Relaxed structures from a DFT study of Ti(NMe2)4 adsorbed on bare Ni(111)

They can include metastable forms and reference structures, such as a clean host or a free molecule. Learned potentials proposed many of the starting structures, and made any amorphous part.

A slab (C8H24N4Ni64Ti, net moment 49.2 μB), relaxed in r2SCAN+rVV10 with the first 32 atoms held:
101
Lattice="9.8011 0 0 -4.9006 8.488 0 0 0 30" pbc="T T F"
Ni 0 1.415 5
Ni 2.45 1.415 5
Ni 4.901 1.415 5
Ni 7.351 1.415 5
Ni -1.225 3.537 5
Ni 1.225 3.537 5
Ni 3.675 3.537 5
Ni 6.126 3.537 5
Ni -2.45 5.659 5
Ni 0 5.659 5
Ni 2.45 5.659 5
Ni 4.901 5.659 5
Ni -3.675 7.781 5
Ni -1.225 7.781 5
Ni 1.225 7.781 5
Ni 3.675 7.781 5
Ni 1.225 0.707 7.001
Ni 3.675 0.707 7.001
Ni 6.126 0.707 7.001
Ni 8.576 0.707 7.001
Ni 0 2.829 7.001
Ni 2.45 2.829 7.001
Ni 4.901 2.829 7.001
Ni 7.351 2.829 7.001
Ni -1.225 4.951 7.001
Ni 1.225 4.951 7.001
Ni 3.675 4.951 7.001
Ni 6.126 4.951 7.001
Ni -2.45 7.073 7.001
Ni 0 7.073 7.001
Ni 2.45 7.073 7.001
Ni 4.901 7.073 7.001
Ni -1.21 2.116 8.966
Ni 1.244 2.106 8.969
Ni 3.684 2.106 8.971
Ni 6.135 2.117 8.966
Ni 0.006 4.246 8.97
Ni 2.461 4.238 8.957
Ni 4.917 4.247 8.966
Ni -2.439 4.266 9.007
Ni 1.226 6.358 8.967
Ni 3.698 6.358 8.97
Ni -4.866 8.469 9.004
Ni -0.011 8.466 9.005
Ni 2.463 8.478 8.965
Ni -3.641 6.374 9.088
Ni -1.234 6.369 9.094
Ni -2.437 8.453 9.087
Ni 0.01 1.427 10.929
Ni 2.477 1.434 10.941
Ni 4.936 1.424 10.933
Ni 7.374 1.4 10.932
Ni -1.19 3.506 10.932
Ni 1.26 3.534 10.938
Ni 3.679 3.534 10.935
Ni 6.129 3.506 10.924
Ni 0.051 5.627 10.949
Ni 2.472 5.633 10.942
Ni 4.89 5.637 10.944
Ni 1.277 7.761 10.925
Ni 3.671 7.768 10.933
Ni -2.436 5.595 11.287
Ni -3.708 7.804 11.27
Ni -1.145 7.789 11.272
H 5.934 3.468 13.141
H 5.424 1.25 13.155
H 0.051 1.6 13.185
H -1.603 3.159 13.28
H -0.445 4.483 13.345
N -2.491 5.064 13.307
N -0.679 8.015 13.259
N -4.118 8.107 13.252
H 1.789 1.488 13.427
H 3.705 1.589 13.393
H 5.188 5.035 13.425
H 4.193 6.594 13.384
H 1.381 7.547 13.38
H 0.323 6.156 13.487
Ti -2.425 7.055 13.518
H 3.602 8.238 13.545
C 4.506 0.902 13.666
C 0.842 1.016 13.689
C -1.416 4.156 13.713
C 6.049 4.424 13.686
C 0.419 7.198 13.787
C 4.435 7.568 13.805
H 4.696 0.964 14.746
H 0.672 1.094 14.771
H -1.37 4.044 14.805
H 6.017 4.193 14.759
H 0.45 7.262 14.884
H 4.502 7.495 14.9
H 2.698 0.677 15.52
N -2.406 7.058 15.488
H -2.59 5.023 16.005
C -2.266 8.315 16.197
C -2.488 6 16.466
H -1.359 8.322 16.824
H 1.782 0.004 16.872
H -1.59 5.975 17.105
H -3.348 6.142 17.141

A slab (C8H24N4Ni64Ti, net moment 49 μB), relaxed in r2SCAN+rVV10 with the first 32 atoms held:
101
Lattice="9.8011 0 0 -4.9006 8.488 0 0 0 30" pbc="T T F"
Ni 0 1.415 5
Ni 2.45 1.415 5
Ni 4.901 1.415 5
Ni 7.351 1.415 5
Ni -1.225 3.537 5
Ni 1.225 3.537 5
Ni 3.675 3.537 5
Ni 6.126 3.537 5
Ni -2.45 5.659 5
Ni 0 5.659 5
Ni 2.45 5.659 5
Ni 4.901 5.659 5
Ni -3.675 7.781 5
Ni -1.225 7.781 5
Ni 1.225 7.781 5
Ni 3.675 7.781 5
Ni 1.225 0.707 7.001
Ni 3.675 0.707 7.001
Ni 6.126 0.707 7.001
Ni 8.576 0.707 7.001
Ni 0 2.829 7.001
Ni 2.45 2.829 7.001
Ni 4.901 2.829 7.001
Ni 7.351 2.829 7.001
Ni -1.225 4.951 7.001
Ni 1.225 4.951 7.001
Ni 3.675 4.951 7.001
Ni 6.126 4.951 7.001
Ni -2.45 7.073 7.001
Ni 0 7.073 7.001
Ni 2.45 7.073 7.001
Ni 4.901 7.073 7.001
Ni -1.201 2.109 8.977
Ni 1.238 2.121 9.014
Ni 3.677 2.108 8.977
Ni 6.138 2.112 8.987
Ni -2.435 4.237 8.985
Ni 0.027 4.22 9.012
Ni 2.445 4.22 9.016
Ni 4.909 4.24 8.988
Ni -3.662 6.386 9.013
Ni -1.214 6.357 8.979
Ni 1.239 6.353 8.981
Ni 3.69 6.356 8.982
Ni -4.87 8.482 9.011
Ni -2.455 8.482 9.011
Ni 0.006 8.481 8.979
Ni 2.471 8.481 8.982
Ni -1.231 3.518 10.947
Ni -1.182 7.769 10.947
Ni 0.018 1.403 10.97
Ni 2.476 1.405 10.972
Ni 4.925 1.399 10.964
Ni 7.367 1.399 10.965
Ni 3.72 3.514 10.956
Ni 6.145 3.52 10.97
Ni -2.423 5.631 10.955
Ni 4.917 5.633 10.956
Ni 0.025 5.657 10.954
Ni 2.465 5.657 10.955
Ni 1.246 7.771 10.966
Ni 3.674 7.775 10.956
Ni 1.236 3.5 11.208
Ni -3.648 7.787 11.196
H 4.31 0.717 13.224
H 7.983 2.076 13.218
N 1.246 3.591 13.166
H 4.925 5.941 13.226
N -3.655 7.679 13.152
H 3.354 3.776 13.331
H -0.843 3.917 13.349
H 2.471 5.325 13.258
H -1.564 7.361 13.332
H 4.039 7.49 13.319
Ti 1.244 1.392 13.387
H 0.142 5.385 13.441
H -2.543 5.887 13.409
C 2.439 4.287 13.645
C 4.956 6.976 13.624
C 0.103 4.316 13.718
C -2.509 6.954 13.697
C 4.189 1.124 14.233
C 8.098 1.655 14.222
H 7.465 0.754 14.267
H 4.818 2.026 14.294
N -0.324 1.336 14.508
N 2.807 1.436 14.515
H 2.438 4.362 14.742
H 4.959 6.887 14.72
H 0.099 4.254 14.819
H -2.505 7.005 14.798
H 4.592 0.389 14.949
H 7.692 2.382 14.945
C -0.224 0.762 15.838
C 2.697 1.994 15.851
H 0.756 0.318 16.014
H 1.716 2.436 16.026
H 3.449 2.781 16.002
H 3.924 8.462 15.975
H 2.873 1.228 16.622
H -0.403 1.519 16.617

A slab (C8H24N4Ni64Ti, net moment 38.9 μB), relaxed in rev-vdW-DF2 with the first 32 atoms held:
101
Lattice="9.8913 0 0 -4.9457 8.5661 0 0 0 30.276" pbc="T T F"
Ni 0 1.428 5.046
Ni 2.472 1.428 5.046
Ni 4.946 1.428 5.046
Ni 7.419 1.428 5.046
Ni -1.236 3.57 5.046
Ni 1.236 3.57 5.046
Ni 3.709 3.57 5.046
Ni 6.182 3.57 5.046
Ni -2.473 5.711 5.046
Ni 0 5.711 5.046
Ni 2.473 5.711 5.046
Ni 4.946 5.711 5.046
Ni -3.709 7.853 5.046
Ni -1.236 7.853 5.046
Ni 1.236 7.853 5.046
Ni 3.709 7.853 5.046
Ni 1.236 0.714 7.065
Ni 3.709 0.714 7.065
Ni 6.182 0.714 7.065
Ni 8.655 0.714 7.065
Ni 0 2.855 7.065
Ni 2.472 2.855 7.065
Ni 4.946 2.855 7.065
Ni 7.419 2.855 7.065
Ni -1.236 4.997 7.065
Ni 1.236 4.997 7.065
Ni 3.709 4.997 7.065
Ni 6.182 4.997 7.065
Ni -2.473 7.138 7.065
Ni 0 7.138 7.065
Ni 2.473 7.138 7.065
Ni 4.946 7.138 7.065
Ni 3.715 2.134 9.05
Ni 6.193 2.135 9.05
Ni 2.474 4.281 9.05
Ni 3.714 6.427 9.048
Ni 1.237 2.135 9.051
Ni -1.23 2.15 9.056
Ni -2.459 4.316 9.101
Ni -0.001 4.313 9.098
Ni 4.954 4.282 9.05
Ni -3.669 6.412 9.1
Ni 1.209 6.409 9.097
Ni -2.44 8.539 9.099
Ni -0.02 8.538 9.096
Ni -4.93 8.557 9.056
Ni 2.468 8.556 9.055
Ni -1.23 6.421 9.352
Ni -0.001 1.42 11.047
Ni 2.468 1.449 11.025
Ni 4.962 1.449 11.02
Ni 7.435 1.418 11.042
Ni -1.231 3.549 11.037
Ni 1.26 3.54 11.024
Ni 6.174 3.548 11.021
Ni 3.716 3.564 11.044
Ni 2.505 5.701 11.022
Ni 4.926 5.705 11.018
Ni -3.717 7.862 11.037
Ni 1.257 7.852 11.033
Ni 3.715 7.859 11.042
Ni -2.521 5.682 11.446
Ni 0.065 5.66 11.423
Ni -1.229 7.923 11.42
H 4.984 1.574 13.312
H 2.604 5.354 13.316
H 4.794 5.686 13.304
H 5.818 3.622 13.364
N -2.996 5.44 13.44
N 0.491 5.386 13.387
N -1.198 8.42 13.384
H 1.648 0.226 13.537
H 1.279 3.422 13.547
H 7.572 3.413 13.513
H 5.873 0.06 13.553
H 2.672 1.663 13.624
H -0.484 3.493 13.576
Ti -1.237 6.411 13.647
H 1.916 6.975 13.55
H 5.683 7.197 13.556
C 4.947 0.586 13.821
C 6.732 4.034 13.841
C 1.79 5.919 13.821
C 5.661 6.138 13.833
C 2.6 0.601 13.929
C 0.418 4.013 13.917
H 4.917 0.771 14.911
H 6.611 3.937 14.938
H 1.923 5.788 14.912
H 5.474 6.048 14.92
H 2.6 0.545 15.036
H 0.443 4.03 15.025
N -1.218 6.414 15.629
H 0.666 7.404 15.681
H -3.038 5.454 16.136
C -0.099 7 16.352
C -2.165 5.916 16.604
H 0.393 6.25 17.008
H -0.436 7.827 17.013
H -1.699 5.157 17.267
H -2.53 6.731 17.265

A slab (C8H24N4Ni64Ti, net moment 39 μB), relaxed in vdW-DF2 with the first 32 atoms held:
101
Lattice="10.2343 0 0 -5.1172 8.8632 0 0 0 31.326" pbc="T T F"
Ni 0 1.478 5.221
Ni 2.558 1.478 5.221
Ni 5.118 1.478 5.221
Ni 7.676 1.478 5.221
Ni -1.279 3.693 5.221
Ni 1.279 3.693 5.221
Ni 3.837 3.693 5.221
Ni 6.397 3.693 5.221
Ni -2.558 5.909 5.221
Ni 0 5.909 5.221
Ni 2.558 5.909 5.221
Ni 5.118 5.909 5.221
Ni -3.837 8.125 5.221
Ni -1.279 8.125 5.221
Ni 1.279 8.125 5.221
Ni 3.837 8.125 5.221
Ni 1.279 0.738 7.31
Ni 3.837 0.738 7.31
Ni 6.397 0.738 7.31
Ni 8.955 0.738 7.31
Ni 0 2.954 7.31
Ni 2.558 2.954 7.31
Ni 5.118 2.954 7.31
Ni 7.676 2.954 7.31
Ni -1.279 5.17 7.31
Ni 1.279 5.17 7.31
Ni 3.837 5.17 7.31
Ni 6.397 5.17 7.31
Ni -2.558 7.386 7.31
Ni 0 7.386 7.31
Ni 2.558 7.386 7.31
Ni 5.118 7.386 7.31
Ni -1.278 2.231 9.371
Ni 1.274 2.212 9.362
Ni 3.837 2.207 9.358
Ni 6.403 2.212 9.359
Ni 2.55 4.435 9.358
Ni 5.124 4.435 9.358
Ni -2.542 4.479 9.417
Ni -0.014 4.478 9.419
Ni -3.788 6.638 9.42
Ni 1.231 6.636 9.416
Ni 3.838 6.654 9.358
Ni -2.525 8.826 9.422
Ni -0.034 8.826 9.416
Ni -5.103 8.856 9.37
Ni 2.546 8.855 9.37
Ni -1.278 6.645 9.835
Ni -0.008 1.477 11.43
Ni 2.548 1.504 11.401
Ni 5.121 1.504 11.392
Ni 7.68 1.476 11.425
Ni -1.282 3.685 11.421
Ni 1.295 3.676 11.402
Ni 3.836 3.695 11.418
Ni 6.38 3.683 11.392
Ni 2.581 5.904 11.393
Ni 5.095 5.905 11.392
Ni -3.852 8.134 11.422
Ni 1.284 8.13 11.417
Ni 3.834 8.133 11.425
Ni -2.606 5.886 11.982
Ni 0.06 5.867 11.962
Ni -1.288 8.205 11.96
H 4.996 1.608 13.977
H 6.209 3.729 14.013
N 0.477 5.629 14.02
H 2.604 5.73 13.975
H 5.048 5.759 14
N -1.282 8.687 14.017
N -3.062 5.628 14.079
H 1.713 0.083 14.181
H 5.952 0.144 14.174
H 2.636 1.577 14.215
H 7.959 3.637 14.155
H -0.372 3.667 14.185
H 1.383 3.706 14.214
H 1.822 7.294 14.178
H 5.853 7.314 14.153
Ti -1.296 6.644 14.311
C 2.631 0.532 14.548
C 5.017 0.622 14.458
C 7.086 4.193 14.482
C 1.764 6.245 14.459
C 5.888 6.279 14.476
C 0.481 4.231 14.55
H 4.996 0.775 15.544
H 1.888 6.146 15.545
H 2.635 0.511 15.647
H 6.982 4.092 15.57
H 0.467 4.245 15.649
H 5.742 6.237 15.563
N -1.276 6.657 16.32
H 0.579 7.715 16.396
H -3.071 5.637 16.83
C -0.17 7.292 17.061
C -2.227 6.124 17.303
H 0.336 6.565 17.716
H -0.54 8.104 17.706
H -1.741 5.388 17.964
H -2.619 6.925 17.95
